Relaxed point defects in Ba3Ti2O6 (I4/mmm)

Each is one defect in a periodic cell, named by the atoms that it adds and removes. Nearby atoms may have rearranged, and its site needn't be the most stable one. Unless it was free, the lattice is the bulk crystal's, which may come from another functional.

One interstitial O atom (Ba6O13Ti4, net moment 1.2 μB), relaxed in r2SCAN with the lattice free:
23
Lattice="4.0142 4.0142 0 2.0078 -2.0078 10.7287 0 -0.0001 -21.4573" pbc="T T T"
O 1.972 0.008 -12.731
O 4.012 2.049 -12.731
Ba 2.007 -2.001 -10.727
O 4.014 0.007 -10.727
O 1.972 0.008 -8.724
Ti 4.014 0.007 -8.709
O 4.012 2.049 -8.724
Ba 2.007 -2.001 -6.839
O 4.014 0.007 -6.761
O 2.007 -2.001 -4.081
Ba 4.014 0.007 -3.92
Ti 2.007 -2.001 -2.213
O 2.008 -0.028 -2.002
O 4.048 2.013 -2.002
Ba 4.014 0.007 0.001
O 2.008 -0.028 2.005
O 4.048 2.013 2.005
Ti 2.007 -2 2.215
Ba 4.014 0.007 3.923
O 2.007 -2 4.084
Ba 2.007 -2 6.842
O 4.014 0.007 6.764
Ti 4.014 0.007 8.711
